Relaxed surfaces of Sc5SiSe4 (I4/m)

Miller indices refer to the conventional cell with roughly a = 8.6 Å, c = 5.4 Å. A slab's termination, or an adsorbate's site, needn't be the most stable one. Unless it was free, the lattice is the bulk crystal's, which may come from another functional.

A (001) slab (20 Sc, 16 Se and 4 Si atoms), relaxed in PBEsol:
40
Lattice="8.5523 0 0 0 8.5523 0 0 0 22.9831" pbc="T T F"
Se 5.98 0.833 7.293
Se 0.833 2.573 7.293
Si 4.276 4.276 7.327
Se 7.719 5.98 7.293
Se 2.573 7.719 7.293
Sc 3.445 1.802 7.639
Sc 6.751 3.445 7.639
Sc 1.802 5.107 7.639
Sc 5.107 6.751 7.639
Sc 0 0 7.701
Sc 6.076 0.833 10.098
Sc 0.833 2.476 10.098
Sc 4.276 4.276 10.111
Sc 7.719 6.076 10.098
Sc 2.476 7.719 10.098
Si 0 0 10.23
Se 3.454 1.694 10.206
Se 6.859 3.454 10.206
Se 1.694 5.098 10.206
Se 5.098 6.859 10.206
Se 5.97 0.822 12.777
Se 0.822 2.582 12.777
Si 4.276 4.276 12.753
Se 7.731 5.97 12.777
Se 2.582 7.731 12.777
Sc 0 0 12.872
Sc 3.443 1.8 12.885
Sc 6.752 3.443 12.885
Sc 1.8 5.11 12.885
Sc 5.11 6.752 12.885
Sc 6.078 0.831 15.344
Sc 0.831 2.475 15.344
Sc 4.276 4.276 15.282
Sc 7.721 6.078 15.344
Sc 2.475 7.721 15.344
Si 0 0 15.656
Se 3.443 1.704 15.69
Se 6.849 3.443 15.69
Se 1.704 5.109 15.69
Se 5.109 6.849 15.69

A (001) slab with Sc2Se8 beyond the crystal's formula (42 Sc, 40 Se and 8 Si atoms), relaxed in PBEsol:
90
Lattice="12.0948 0 0 0 12.0948 0 0 0 25.6774" pbc="T T F"
Se 2.304 1.269 7.405
Se 10.908 2.452 7.414
Se 7.317 3.744 7.405
Se 3.596 4.86 7.414
Si 0 6.047 7.428
Se 8.499 7.235 7.414
Se 4.778 8.351 7.405
Se 1.187 9.643 7.414
Se 9.791 10.825 7.405
Sc 0 0 7.622
Sc 1.193 3.667 7.585
Sc 9.715 4.855 7.585
Sc 6.047 6.047 7.622
Sc 2.38 7.24 7.585
Sc 10.902 8.428 7.585
Sc 2.391 1.15 10.004
Sc 7.198 3.657 10.004
Sc 4.897 8.438 10.004
Sc 9.704 10.945 10.004
Se 8.427 1.218 10.078
Sc 10.869 2.323 10.125
Se 4.829 2.379 10.078
Sc 3.724 4.821 10.125
Sc 8.37 7.274 10.125
Se 7.266 9.716 10.078
Sc 1.226 9.772 10.125
Se 3.668 10.876 10.078
Si 0 0 10.199
Se 1.227 3.615 10.184
Se 9.662 4.821 10.184
Sc 0 6.047 10.153
Si 6.047 6.047 10.199
Se 2.432 7.274 10.184
Se 10.868 8.48 10.184
Sc 6.047 0 10.317
Sc 0 0 12.839
Si 6.047 0 12.839
Se 2.42 1.232 12.839
Sc 8.382 1.175 12.839
Sc 4.872 2.334 12.839
Se 10.851 2.406 12.839
Se 7.28 3.628 12.839
Sc 1.172 3.714 12.839
Se 3.642 4.803 12.839
Sc 9.761 4.875 12.839
Si 0 6.047 12.839
Sc 6.047 6.047 12.839
Sc 2.333 7.22 12.839
Se 8.453 7.292 12.839
Sc 10.923 8.381 12.839
Se 4.815 8.467 12.839
Se 1.244 9.689 12.839
Sc 7.223 9.76 12.839
Sc 3.713 10.92 12.839
Se 9.675 10.862 12.839
Sc 6.047 0 15.36
Si 0 0 15.478
Se 1.227 3.615 15.493
Se 9.662 4.821 15.493
Sc 0 6.047 15.524
Si 6.047 6.047 15.478
Se 2.432 7.274 15.493
Se 10.868 8.48 15.493
Se 8.427 1.218 15.599
Sc 10.869 2.323 15.552
Se 4.829 2.379 15.599
Sc 3.724 4.821 15.552
Sc 8.37 7.274 15.552
Se 7.266 9.716 15.599
Sc 1.226 9.772 15.552
Se 3.668 10.876 15.599
Sc 2.391 1.15 15.674
Sc 7.198 3.657 15.674
Sc 4.897 8.438 15.674
Sc 9.704 10.945 15.674
Sc 0 0 18.056
Sc 1.193 3.667 18.092
Sc 9.715 4.855 18.092
Sc 6.047 6.047 18.056
Sc 2.38 7.24 18.092
Sc 10.902 8.428 18.092
Si 0 6.047 18.25
Se 2.304 1.269 18.273
Se 10.908 2.452 18.263
Se 7.317 3.744 18.273
Se 3.596 4.86 18.263
Se 8.499 7.235 18.263
Se 4.778 8.351 18.273
Se 1.187 9.643 18.263
Se 9.791 10.825 18.273

A (001) slab with Sc4Se8 beyond the crystal's formula (44 Sc, 40 Se and 8 Si atoms), relaxed in PBEsol:
92
Lattice="12.0948 0 0 0 12.0948 0 0 0 25.6774" pbc="T T F"
Se 9.66 10.979 7.32
Se 2.295 1.299 7.382
Se 11 2.499 7.35
Se 7.367 3.561 7.352
Se 3.627 4.859 7.397
Si 12.089 6.07 7.379
Se 8.461 7.212 7.369
Se 4.792 8.314 7.373
Se 1.118 9.637 7.369
Sc 1.264 3.744 7.612
Sc 9.743 4.907 7.623
Sc 6.032 6.018 7.644
Sc 2.38 7.244 7.582
Sc 10.849 8.41 7.59
Sc 8.783 1.349 7.662
Sc 0.042 12.081 7.653
Sc 2.38 1.158 10.008
Sc 4.905 8.412 9.999
Se 3.647 10.863 10.039
Se 4.84 2.37 10.077
Sc 7.203 3.675 10.111
Sc 3.735 4.812 10.127
Sc 8.355 7.254 10.108
Se 7.268 9.718 10.067
Sc 1.186 9.779 10.091
Sc 9.725 10.945 10.084
Si 0 0.011 10.205
Se 8.424 1.225 10.198
Sc 10.91 2.346 10.165
Se 1.24 3.635 10.194
Se 9.671 4.821 10.203
Si 6.047 6.033 10.194
Sc 12.088 6.06 10.157
Se 2.427 7.277 10.174
Se 10.844 8.478 10.172
Sc 6 12.064 10.332
Sc 0 0 12.839
Si 6.047 0 12.839
Se 2.42 1.233 12.817
Sc 4.873 2.339 12.844
Sc 1.166 3.704 12.844
Se 3.64 4.798 12.847
Sc 9.758 4.89 12.849
Si 0 6.047 12.839
Sc 6.047 6.047 12.839
Sc 2.337 7.205 12.829
Se 8.455 7.297 12.83
Sc 10.928 8.391 12.833
Se 4.813 8.463 12.802
Se 1.243 9.68 12.798
Sc 7.222 9.756 12.833
Sc 3.703 10.917 12.798
Sc 8.392 1.177 12.88
Se 10.852 2.415 12.879
Se 7.282 3.632 12.875
Se 9.675 10.862 12.861
Sc 6.095 0.031 15.345
Se 1.251 3.617 15.506
Se 9.668 4.818 15.504
Sc 0.007 6.034 15.52
Si 6.048 6.062 15.484
Se 2.424 7.274 15.475
Se 10.855 8.46 15.483
Sc 1.185 9.748 15.512
Se 3.671 10.87 15.48
Si 0 12.084 15.472
Sc 2.37 1.149 15.593
Se 8.448 1.232 15.639
Sc 10.909 2.315 15.587
Se 4.827 2.376 15.61
Sc 3.74 4.841 15.569
Sc 8.36 7.283 15.551
Sc 4.892 8.42 15.566
Se 7.255 9.724 15.6
Sc 7.19 3.683 15.679
Sc 9.715 10.936 15.67
Sc 12.053 0.014 18.025
Sc 6.063 6.076 18.034
Sc 3.312 10.746 18.015
Sc 1.245 3.685 18.087
Sc 9.715 4.851 18.095
Sc 2.351 7.188 18.054
Sc 10.831 8.351 18.065
Se 10.977 2.458 18.309
Se 7.303 3.78 18.304
Se 3.634 4.883 18.308
Si 0.006 6.025 18.298
Se 8.467 7.236 18.28
Se 4.727 8.534 18.325
Se 1.095 9.596 18.327
Se 9.8 10.796 18.296
Se 2.434 1.116 18.357

A (001) slab with Sc3Se4Si beyond the crystal's formula (38 Sc, 32 Se and 8 Si atoms), relaxed in PBEsol:
78
Lattice="8.5523 0 0 0 17.1047 0 0 0 22.9831" pbc="T T F"
Se 0.834 2.573 7.319
Si 4.268 4.277 7.329
Se 7.722 5.992 7.297
Se 2.579 7.723 7.307
Se 5.989 9.383 7.3
Se 0.844 11.115 7.314
Se 2.519 16.294 7.344
Se 5.999 0.91 7.358
Si 4.283 12.836 7.381
Se 7.767 14.496 7.387
Sc 3.465 1.757 7.617
Sc 6.755 3.45 7.63
Sc 1.794 5.106 7.639
Sc 5.106 6.749 7.636
Sc 3.462 10.387 7.62
Sc 6.751 12.025 7.621
Sc 1.803 13.684 7.617
Sc 0.004 8.55 7.705
Sc 8.528 17.065 7.683
Sc 6.05 0.794 10.088
Sc 0.827 2.478 10.104
Sc 4.275 4.283 10.109
Sc 7.72 6.079 10.102
Sc 2.48 7.713 10.104
Sc 6.079 9.374 10.093
Sc 0.827 11.034 10.107
Sc 4.289 12.869 10.074
Sc 7.689 14.626 10.13
Se 5.109 15.419 10.097
Sc 2.504 16.272 10.062
Se 3.445 1.702 10.193
Se 6.854 3.447 10.206
Se 1.692 5.096 10.205
Se 5.099 6.858 10.204
Si 0.005 8.554 10.233
Se 3.456 10.25 10.195
Se 6.855 11.998 10.204
Se 1.686 13.66 10.211
Si 0.002 17.102 10.239
Si 4.274 12.831 12.744
Se 5.974 0.83 12.779
Se 0.82 2.578 12.788
Si 4.271 4.275 12.751
Se 7.729 5.97 12.779
Se 2.585 7.732 12.778
Se 5.975 9.382 12.777
Se 0.831 11.127 12.79
Se 2.59 16.274 12.772
Sc 3.449 1.795 12.876
Sc 6.75 3.455 12.89
Sc 1.796 5.115 12.879
Sc 5.109 6.749 12.881
Sc 0.001 8.545 12.874
Sc 3.45 10.35 12.879
Sc 6.779 12.034 12.895
Sc 1.772 13.661 12.921
Se 7.72 14.514 12.886
Sc 5.139 15.307 12.853
Sc 8.539 17.064 12.91
Sc 4.272 4.278 15.278
Sc 7.722 6.079 15.347
Sc 2.482 7.723 15.344
Sc 4.3 12.868 15.3
Sc 6.078 0.803 15.362
Sc 0.814 2.441 15.363
Sc 6.073 9.378 15.353
Sc 0.811 11.071 15.366
Sc 2.473 16.249 15.366
Se 6.83 11.918 15.625
Se 1.757 13.639 15.64
Se 5.061 15.437 15.596
Si 8.546 17.097 15.602
Se 3.433 1.714 15.669
Se 6.84 3.446 15.683
Se 1.697 5.106 15.676
Se 5.106 6.837 15.687
Si 0.008 8.551 15.654
Se 3.442 10.256 15.664

A (001) slab with Sc2Se10 beyond the crystal's formula (42 Sc, 42 Se and 8 Si atoms), relaxed in PBEsol:
92
Lattice="12.0948 0 0 0 12.0948 0 0 0 31.0662" pbc="T T F"
Se 5.69 5.013 8.272
Se 8.317 1.296 10.071
Sc 7.147 3.663 10.139
Se 1.282 3.758 10.079
Sc 3.71 4.832 10.15
Se 9.617 4.908 10.082
Se 2.475 7.233 10.107
Se 10.905 8.406 10.112
Se 7.224 9.669 10.104
Se 3.688 10.895 10.132
Se 4.782 2.353 10.215
Si 6.093 6.193 10.21
Sc 0.004 6.055 10.311
Sc 8.549 7.335 10.314
Sc 4.79 8.56 10.322
Sc 6.033 12.09 10.336
Sc 8.437 1.157 12.671
Sc 1.159 3.657 12.674
Sc 10.962 8.44 12.737
Se 2.374 1.215 12.797
Sc 4.817 2.313 12.841
Se 10.878 2.381 12.755
Se 7.277 3.61 12.819
Se 3.61 4.82 12.833
Sc 9.775 4.826 12.794
Sc 6.031 6.002 12.846
Sc 2.327 7.27 12.824
Se 1.226 9.715 12.788
Sc 7.275 9.776 12.819
Sc 3.656 10.947 12.76
Se 9.718 10.878 12.764
Si 0.006 6.045 12.89
Se 8.478 7.273 12.895
Se 4.826 8.473 12.906
Si 6.053 12.09 12.91
Sc 0.001 12.092 13.012
Si 0 0 15.533
Sc 6.047 0 15.533
Sc 2.333 1.176 15.545
Se 8.469 1.235 15.503
Sc 10.92 2.338 15.522
Se 4.806 2.414 15.541
Se 1.233 3.629 15.518
Sc 7.218 3.718 15.497
Se 9.685 4.807 15.52
Sc 3.718 4.874 15.509
Sc 0 6.047 15.533
Si 6.047 6.047 15.533
Se 2.41 7.288 15.546
Se 10.862 8.465 15.548
Se 7.289 9.681 15.525
Sc 1.175 9.757 15.544
Sc 9.762 10.919 15.521
Sc 8.377 7.221 15.557
Sc 4.877 8.377 15.569
Se 3.626 10.86 15.563
Sc -0.001 0.002 18.055
Si 6.042 0.005 18.156
Sc 4.819 2.319 18.247
Se 7.269 3.622 18.16
Se 3.617 4.822 18.171
Sc 9.767 4.825 18.242
Si 12.089 6.05 18.176
Sc 6.063 6.093 18.22
Se 8.485 7.275 18.233
Se 4.818 8.484 18.247
Sc 7.277 9.782 18.225
Sc 8.439 1.148 18.306
Se 2.377 1.217 18.302
Se 10.869 2.38 18.278
Sc 1.133 3.655 18.329
Sc 2.32 7.269 18.272
Se 1.216 9.714 18.311
Se 9.72 10.88 18.27
Sc 10.936 8.438 18.392
Sc 3.658 10.938 18.396
Sc 6.062 0.005 20.731
Sc 7.305 3.535 20.744
Sc 3.546 4.759 20.752
Sc 12.091 6.039 20.755
Se 8.407 1.2 20.934
Si 6.002 5.902 20.856
Sc 8.385 7.263 20.916
Sc 4.948 8.431 20.928
Se 7.313 9.742 20.852
Se 4.871 2.426 20.963
Se 1.19 3.689 20.954
Se 9.62 4.862 20.959
Se 2.478 7.187 20.984
Se 10.812 8.337 20.987
Se 3.778 10.799 20.995
Se 6.405 7.081 22.795
